Relaxed point defects in Ba2SbBr (R-3m)

Each is one defect in a periodic cell, named by the atoms that it adds and removes. Nearby atoms may have rearranged, and its site needn't be the most stable one. Unless it was free, the lattice is the bulk crystal's, which may come from another functional.

One Sb vacancy (Ba24Br12Sb11, charge +3), relaxed in r2SCAN+rVV10:
47
Lattice="10.0057 0 0 5.0028 8.6652 0 0 0 23.0035" pbc="T T T"
Ba 2.636 1.518 1.944
Ba 7.37 1.515 1.925
Ba 5.002 5.621 1.916
Ba 10.002 5.767 1.879
Br 10.01 2.779 3.679
Br 7.414 7.275 3.681
Br 12.61 7.275 3.686
Br 5.006 2.89 3.809
Ba 0.01 0.007 5.895
Ba 7.529 4.351 5.887
Ba 12.504 4.353 5.891
Ba 10.017 8.659 5.892
Sb 2.51 1.452 7.643
Sb 7.492 1.454 7.641
Sb 5.006 5.762 7.64
Sb 10.007 5.78 7.653
Ba 4.995 2.881 9.509
Ba 9.998 2.873 9.509
Ba 7.488 7.218 9.508
Ba 12.51 7.219 9.507
Br 5.005 0 11.496
Br 2.503 4.332 11.497
Br 7.506 4.332 11.497
Br 5.005 8.664 11.499
Ba 2.506 1.447 13.484
Ba 7.524 1.446 13.485
Ba 5.016 5.788 13.485
Ba 10.017 5.784 13.481
Sb 5.009 2.884 15.343
Sb 10.01 2.902 15.35
Sb 12.505 7.213 15.346
Sb 7.519 7.214 15.35
Ba 4.997 0.007 17.103
Ba 2.514 4.311 17.104
Ba 7.485 4.315 17.109
Ba 15.003 8.658 17.102
Br 10.009 5.775 19.187
Br 2.406 1.388 19.308
Br 7.6 1.388 19.314
Br 5.004 5.882 19.314
Ba 12.376 7.142 21.045
Ba 5.015 2.895 21.116
Ba 10.015 3.041 21.077
Ba 7.644 7.148 21.071
Sb 2.506 4.33 22.999
Sb 7.51 4.331 22.999
Sb 10.011 8.663 22.999

One Sb vacancy (Ba24Br12Sb11, charge -3), relaxed in r2SCAN+rVV10:
47
Lattice="10.0057 0 0 5.0028 8.6652 0 0 0 23.0035" pbc="T T T"
Ba 2.507 1.446 1.834
Ba 7.509 1.446 1.806
Ba 5.01 5.772 1.799
Ba 10.002 5.767 1.841
Br 5.01 2.893 3.757
Br 10.019 2.877 3.812
Br 7.497 7.235 3.805
Br 12.538 7.234 3.802
Ba 0.011 0.006 5.821
Ba 5.013 0.008 5.813
Ba 2.51 4.344 5.815
Ba 7.51 4.341 5.815
Sb 2.507 1.448 7.653
Sb 7.504 1.445 7.654
Sb 5.004 5.775 7.654
Sb 10.004 5.778 7.653
Ba 4.995 2.881 9.473
Ba 9.997 2.879 9.472
Ba 7.493 7.214 9.473
Ba 12.498 7.212 9.474
Br 0.001 0 11.5
Br 5.004 0 11.5
Br 2.502 4.331 11.499
Br 7.505 4.33 11.499
Ba 2.514 1.451 13.526
Ba 7.518 1.451 13.526
Ba 5.016 5.784 13.526
Ba 10.016 5.782 13.524
Sb 5.007 2.887 15.346
Sb 10.011 2.889 15.343
Sb 7.509 7.217 15.342
Sb 12.505 7.215 15.343
Ba 2.497 4.321 17.182
Ba 7.503 4.324 17.181
Ba 9.999 8.656 17.18
Ba 15.002 8.656 17.172
Br 2.477 1.426 19.186
Br 7.516 1.425 19.184
Br 4.998 5.795 19.178
Br 10.006 5.774 19.232
Ba 5.017 2.895 21.146
Ba 10.01 2.892 21.185
Ba 7.511 7.218 21.182
Ba 12.51 7.217 21.154
Sb 5.01 -0.001 22.998
Sb 2.507 4.331 22.997
Sb 7.512 4.332 22.996

One Sb vacancy (Ba24Br12Sb11, charge +1), relaxed in r2SCAN+rVV10:
47
Lattice="10.0057 0 0 5.0028 8.6652 0 0 0 23.0035" pbc="T T T"
Ba 2.482 1.43 1.822
Ba 7.509 1.443 1.815
Ba 5.007 5.768 1.81
Ba 10.005 5.771 1.857
Br 4.996 2.879 3.722
Br 10.011 2.869 3.765
Br 7.484 7.236 3.765
Br 12.55 7.243 3.76
Ba 0.012 0.012 5.88
Ba 5.019 0.008 5.866
Ba 2.513 4.345 5.871
Ba 7.515 4.344 5.872
Sb 2.509 1.447 7.653
Sb 7.502 1.449 7.655
Sb 5.005 5.775 7.657
Sb 10.006 5.778 7.651
Ba 4.994 2.88 9.49
Ba 9.998 2.878 9.486
Ba 7.495 7.215 9.488
Ba 12.498 7.215 9.486
Br 0.002 0 11.499
Br 5.004 0.001 11.498
Br 2.503 4.331 11.497
Br 7.505 4.33 11.497
Ba 7.516 1.448 13.509
Ba 2.515 1.451 13.511
Ba 5.014 5.784 13.508
Ba 10.017 5.782 13.504
Sb 5.009 2.887 15.347
Sb 10.007 2.889 15.341
Sb 7.51 7.214 15.34
Sb 12.504 7.214 15.34
Ba 2.494 4.319 17.124
Ba 7.498 4.32 17.125
Ba 14.998 8.65 17.113
Ba 9.995 8.654 17.126
Br 2.466 1.416 19.229
Br 7.53 1.424 19.225
Br 5.004 5.807 19.226
Br 10.023 5.79 19.272
Ba 5.013 2.891 21.131
Ba 10.013 2.894 21.178
Ba 7.512 7.222 21.178
Ba 12.535 7.235 21.172
Sb 5.009 0.002 23
Sb 2.506 4.331 22.997
Sb 7.511 4.33 22.995

One Sb vacancy (Ba24Br12Sb11, charge -1), relaxed in r2SCAN+rVV10:
47
Lattice="10.0057 0 0 5.0028 8.6652 0 0 0 23.0035" pbc="T T T"
Sb 10.011 8.664 -0.002
Ba 2.5 1.438 1.837
Ba 7.52 1.437 1.795
Ba 5.005 5.788 1.788
Ba 9.999 5.766 1.853
Br 5.01 2.896 3.747
Br 10.017 2.878 3.789
Br 7.496 7.241 3.793
Br 12.541 7.249 3.793
Ba 0.007 0.004 5.842
Ba 5.022 0.011 5.819
Ba 2.519 4.346 5.816
Ba 7.511 4.335 5.834
Sb 7.505 1.446 7.65
Sb 2.508 1.45 7.639
Sb 5.007 5.772 7.649
Sb 10.008 5.779 7.638
Ba 4.993 2.874 9.471
Ba 10.002 2.878 9.461
Ba 7.499 7.215 9.461
Ba 12.496 7.208 9.47
Br 0.002 0 11.498
Br 5.004 0 11.499
Br 2.503 4.331 11.496
Br 7.506 4.331 11.497
Ba 7.516 1.449 13.534
Ba 2.516 1.456 13.525
Ba 5.011 5.785 13.532
Ba 10.021 5.787 13.523
Sb 10.007 2.891 15.346
Sb 7.508 7.218 15.344
Sb 5.007 2.884 15.353
Sb 12.506 7.214 15.353
Ba 7.503 4.327 17.158
Ba 12.494 4.318 17.175
Ba 4.999 8.66 17.15
Ba 9.992 8.653 17.174
Br 2.476 1.416 19.199
Br 7.517 1.421 19.201
Br 4.998 5.79 19.203
Br 10.006 5.77 19.245
Ba 5.018 2.896 21.14
Ba 10.012 2.877 21.204
Ba 7.497 7.227 21.199
Ba 12.515 7.226 21.158
Sb 2.506 4.331 22.999
Sb 7.51 4.332 22.999

One Ba vacancy (Ba23Br12Sb12, charge -2), relaxed in r2SCAN+rVV10:
47
Lattice="10.0057 0 0 5.0028 8.6652 0 0 0 23.0035" pbc="T T T"
Ba 10.001 5.776 1.821
Ba 2.457 1.42 1.918
Ba 7.537 1.419 1.924
Ba 4.995 5.821 1.923
Br 10.012 3.046 3.71
Br 12.372 7.146 3.727
Br 7.643 7.157 3.714
Br 5.003 2.892 3.782
Ba 5.005 0.015 5.89
Ba 2.51 4.343 5.896
Ba 7.491 4.336 5.903
Sb 2.545 1.475 7.694
Sb 7.448 1.473 7.693
Sb 4.996 5.721 7.696
Sb 9.998 5.782 7.699
Ba 9.991 2.799 9.349
Ba 12.549 7.249 9.37
Ba 7.419 7.259 9.354
Ba 4.988 2.882 9.509
Br 7.536 4.353 11.592
Br 12.469 4.354 11.592
Br 10.006 8.627 11.592
Br 15.005 8.664 11.557
Ba 2.513 1.456 13.459
Ba 7.509 1.458 13.458
Ba 5.013 5.781 13.456
Ba 10.013 5.785 13.464
Sb 4.999 2.887 15.34
Sb 10.004 2.882 15.344
Sb 7.498 7.224 15.343
Sb 12.512 7.225 15.342
Ba 7.489 4.321 17.137
Ba 12.492 4.324 17.137
Ba 9.992 8.651 17.136
Ba 14.996 8.654 17.143
Br 2.495 1.442 19.146
Br 7.512 1.443 19.146
Br 5.005 5.786 19.146
Br 10.005 5.779 19.153
Ba 5.019 2.905 21.189
Ba 10.022 2.916 21.22
Ba 7.528 7.234 21.22
Ba 12.52 7.236 21.211
Sb 5.01 0.042 22.976
Sb 10.007 0.007 22.981
Sb 2.537 4.324 22.976
Sb 7.476 4.32 22.982

One interstitial Br atom (Ba24Br13Sb12, charge -1), relaxed in r2SCAN+rVV10:
49
Lattice="10.0057 0 0 5.0028 8.6652 0 0 0 23.0035" pbc="T T T"
Sb 0.054 0.03 0.19
Sb 4.982 0.015 0.175
Sb 2.51 4.309 0.177
Sb 7.503 4.327 0.197
Ba 7.499 1.445 1.941
Ba 5.011 5.764 1.943
Ba 9.985 5.759 1.937
Ba 2.512 1.447 1.968
Br 5.029 2.899 3.935
Br 9.994 2.897 3.936
Br 7.512 7.206 3.937
Br 12.51 7.221 3.917
Ba 5.032 0.004 5.855
Ba 7.52 4.344 5.892
Ba 2.516 4.351 5.851
Ba 15.002 8.664 5.854
Sb 2.501 1.436 7.597
Sb 7.504 1.425 7.682
Sb 4.984 5.783 7.677
Sb 10.031 5.786 7.674
Ba 4.962 2.861 9.45
Ba 10.023 2.867 9.444
Ba 7.497 7.231 9.44
Ba 12.498 7.209 9.557
Br 7.499 4.323 11.32
Br 0.093 0.044 11.375
Br 4.913 0.03 11.376
Br 2.49 4.24 11.378
Ba 7.525 1.494 13.329
Ba 9.936 5.741 13.346
Ba 5.071 5.763 13.335
Ba 2.513 1.451 13.428
Sb 12.493 7.199 14.799
Sb 5.017 2.884 15.167
Sb 9.997 2.869 15.191
Sb 7.489 7.225 15.2
Ba 7.488 4.314 17.028
Ba 12.497 4.339 16.972
Ba 10.023 8.632 16.983
Ba 14.939 8.62 17.006
Br 12.467 7.177 18.439
Br 2.497 1.438 19.128
Br 7.525 1.87 19.28
Br 9.579 5.533 19.284
Br 5.397 5.568 19.281
Ba 5.029 2.904 21.28
Ba 10.011 2.91 21.287
Ba 7.521 7.214 21.285
Ba 12.55 7.251 21.509

One interstitial Ba atom (Ba25Br12Sb12, charge +2), relaxed in r2SCAN+rVV10:
49
Lattice="10.0057 0 0 5.0028 8.6652 0 0 0 23.0035" pbc="T T T"
Sb 4.996 0.003 0.084
Sb 9.995 0.009 0.109
Sb 2.503 4.329 0.083
Sb 7.486 4.331 0.084
Ba 2.496 1.44 1.922
Ba 7.479 1.441 1.923
Ba 4.986 5.766 1.923
Ba 9.991 5.765 1.901
Br 5.002 2.888 3.886
Br 10.003 2.897 3.869
Br 7.516 7.206 3.87
Br 12.486 7.206 3.869
Ba 7.525 4.334 5.822
Ba 12.506 4.333 5.819
Ba 5.009 8.66 5.795
Ba 10.012 8.655 5.821
Sb 2.493 1.428 7.634
Sb 7.506 1.428 7.636
Sb 5.002 5.763 7.636
Sb 10.009 5.767 7.697
Ba 9.995 2.848 9.367
Ba 4.99 2.861 9.366
Ba 7.477 7.208 9.371
Ba 12.518 7.209 9.375
Br 4.998 0.027 11.477
Br 2.536 4.29 11.475
Br 7.477 4.302 11.462
Br 5.016 8.658 11.476
Ba 10.013 5.767 13.024
Ba 2.48 1.418 13.321
Ba 7.566 1.417 13.31
Ba 5.024 5.821 13.308
Sb 5.023 2.879 15.052
Sb 12.542 7.215 15.245
Sb 10.002 2.836 15.288
Sb 7.468 7.218 15.282
Ba 10.02 5.771 16.56
Ba 4.988 0.387 17.175
Ba 2.843 4.097 17.16
Ba 7.166 4.121 17.18
Ba 14.984 8.632 17.195
Br 2.494 1.43 19.144
Br 7.47 1.433 19.138
Br 4.981 5.729 19.131
Br 9.979 5.78 19.602
Ba 10.009 2.878 21.347
Ba 12.527 7.239 21.346
Ba 5.007 2.895 21.362
Ba 7.483 7.247 21.351

Br in place of one Sb atom (Ba24Br13Sb11, charge +2), relaxed in r2SCAN+rVV10:
48
Lattice="10.0057 0 0 5.0028 8.6652 0 0 0 23.0035" pbc="T T T"
Sb 5.007 0.005 -0.001
Ba 2.572 1.483 1.877
Ba 7.418 1.487 1.874
Ba 5.001 5.673 1.876
Ba 10.001 5.774 1.898
Br 10.005 2.797 3.681
Br 4.993 2.878 3.733
Br 7.422 7.268 3.684
Br 12.61 7.279 3.682
Ba 0.013 0.013 5.903
Ba 5.018 0.008 5.891
Ba 2.512 4.347 5.889
Ba 7.526 4.348 5.888
Sb 2.511 1.45 7.646
Sb 7.502 1.453 7.646
Sb 5.009 5.769 7.645
Sb 10.012 5.78 7.637
Ba 4.996 2.881 9.499
Ba 10 2.88 9.494
Ba 7.496 7.216 9.494
Ba 12.503 7.216 9.494
Br 0.002 -0.001 11.499
Br 2.503 4.332 11.5
Br 7.506 4.333 11.5
Br 10.007 8.664 11.502
Ba 2.507 1.446 13.506
Ba 7.518 1.45 13.505
Ba 5.014 5.786 13.506
Ba 10.015 5.781 13.503
Sb 5.002 2.884 15.363
Sb 10.005 2.894 15.355
Sb 7.511 7.212 15.359
Sb 12.501 7.214 15.354
Ba 2.492 4.317 17.111
Ba 7.491 4.314 17.115
Ba 9.995 8.656 17.113
Ba 14.998 8.654 17.097
Br 2.408 1.39 19.313
Br 7.595 1.403 19.314
Br 10.026 5.79 19.264
Br 5.008 5.874 19.317
Ba 5.015 2.897 21.098
Ba 10.019 2.996 21.123
Ba 7.603 7.181 21.119
Ba 12.443 7.188 21.122
Br 10.006 0.007 23
Sb 2.507 4.337 23.001
Sb 7.51 4.336 23.001
